Relaxed surfaces of CdSnAs2 (Pbam)

Miller indices refer to the conventional cell with roughly a = 14.6 Å, b = 7.2 Å, c = 4.3 Å. A slab's termination, or an adsorbate's site, needn't be the most stable one. Unless it was free, the lattice is the bulk crystal's, which may come from another functional.

A (131) slab (40 As, 20 Cd and 20 Sn atoms), relaxed in r2SCAN+rVV10 with the first 32 atoms held:
80
Lattice="14.6169 0 0 3.6989 15.0223 0 0 0 25.6904" pbc="T T F"
As 2.902 5.172 11.068
Cd 7.877 5.631 11.317
As 10.224 6.768 11.316
Sn 15.197 6.375 11.443
As 1.066 1.417 11.619
Cd 12.378 13.09 11.695
Sn 6.039 1.761 11.848
As 8.361 3.021 11.818
As 17.353 12.579 11.809
Sn 5.057 13.839 11.779
Cd 13.336 2.511 11.932
As 10.031 14.183 12.008
Sn 10.516 9.225 12.185
As 15.49 8.832 12.311
Cd 3.22 9.969 12.31
As 8.195 10.429 12.559
As 13.82 4.883 13.131
Cd 4.178 5.342 13.381
As 6.525 6.479 13.38
Sn 11.498 6.087 13.506
As 11.984 1.129 13.682
Cd 8.679 12.801 13.758
Sn 15.975 13.551 13.842
Sn 2.341 1.472 13.911
As 4.662 2.732 13.882
As 13.654 12.29 13.872
Cd 9.637 2.222 13.995
As 6.332 13.894 14.071
Sn 6.817 8.936 14.248
As 11.791 8.543 14.374
Cd 14.138 9.68 14.373
As 4.496 10.14 14.623
As 3.545 7.148 6.941
As 8.585 1.64 7.529
Cd 15.875 6.983 7.862
Sn 3.44 9.711 7.899
As 15.533 10.662 8.041
Cd 6.729 3.277 8.46
As 10.44 12.129 8.516
Sn 12.003 14.302 8.513
As 6.91 5.795 8.869
Sn 4.495 6.535 9.343
As 13.799 6.999 9.269
As 4.946 1.562 9.41
As 12.289 2.851 9.47
As 6.221 13.003 9.545
Cd 15.91 12.641 9.63
Sn 9.893 2.001 9.837
Sn 8.682 13.887 9.825
Cd 11.82 5.297 9.874
Sn 14.252 9.529 10.012
As 14.001 14.395 10.118
As 4.538 9.025 10.237
Cd 2.844 2.689 10.306
As 11.72 10.884 10.343
Cd 6.578 10.574 10.496
Cd 15.437 4.737 15.194
As 10.294 4.427 15.347
Cd 4.554 12.623 15.384
As 2.86 6.286 15.453
As 8.013 0.916 15.573
Sn 7.763 5.782 15.678
Cd 10.195 10.014 15.816
Sn 13.332 1.424 15.866
Sn 12.121 13.31 15.853
As 1.177 2.308 16.145
Cd 6.105 2.671 16.06
As 9.726 12.46 16.221
Sn 2.903 8.776 16.348
As 17.069 13.75 16.28
As 8.215 8.312 16.422
As 15.105 9.516 16.821
Sn 10.012 1.01 17.177
As 11.574 3.182 17.174
Cd 15.286 12.034 17.23
As 6.482 4.649 17.65
Sn 3.958 5.6 17.792
Cd 6.14 8.328 17.828
As 13.43 13.671 18.162
As 3.852 8.164 18.749

A (001) slab (24 As, 12 Cd and 12 Sn atoms), relaxed in r2SCAN+rVV10:
48
Lattice="7.1732 0 0 0 14.8771 0 0 0 27.1158" pbc="T T F"
As 1.578 9.648 6.908
As 5.164 12.667 6.908
Cd 6.416 10.495 7.475
Cd 2.829 11.821 7.475
As 5.673 1.397 9.035
As 2.087 6.041 9.035
As 5.029 8.65 9.075
As 1.442 13.666 9.075
Sn 2.353 8.695 9.156
Sn 5.94 13.621 9.156
Sn 0.891 1.156 9.882
Sn 4.477 6.283 9.882
Cd 5.992 9.793 11.262
As 1.477 9.973 11.311
As 5.063 12.343 11.311
Cd 2.405 12.523 11.262
Cd 4.769 2.21 11.362
Cd 1.182 5.228 11.362
As 2.136 2.651 11.58
As 5.723 4.788 11.58
Sn 2.439 8.794 13.44
Sn 6.025 13.522 13.44
As 5.071 8.688 13.488
As 1.484 13.627 13.488
As 5.689 1.25 13.628
As 2.102 6.189 13.628
Sn 1.148 1.355 13.675
Sn 4.734 6.083 13.675
As 1.45 10.09 15.535
As 5.037 12.226 15.535
As 2.11 2.534 15.805
As 5.696 4.904 15.805
Cd 5.991 9.649 15.753
Cd 2.405 12.667 15.753
Cd 4.768 2.355 15.854
Cd 1.181 5.084 15.854
Sn 2.696 8.594 17.234
Sn 6.282 13.721 17.234
As 5.731 1.211 18.041
Sn 1.234 1.256 17.96
As 2.144 6.227 18.041
Sn 4.82 6.182 17.96
As 5.086 8.836 18.08
As 1.5 13.48 18.08
Cd 4.344 3.056 19.641
Cd 0.757 4.382 19.641
As 2.009 2.21 20.207
As 5.596 5.229 20.207
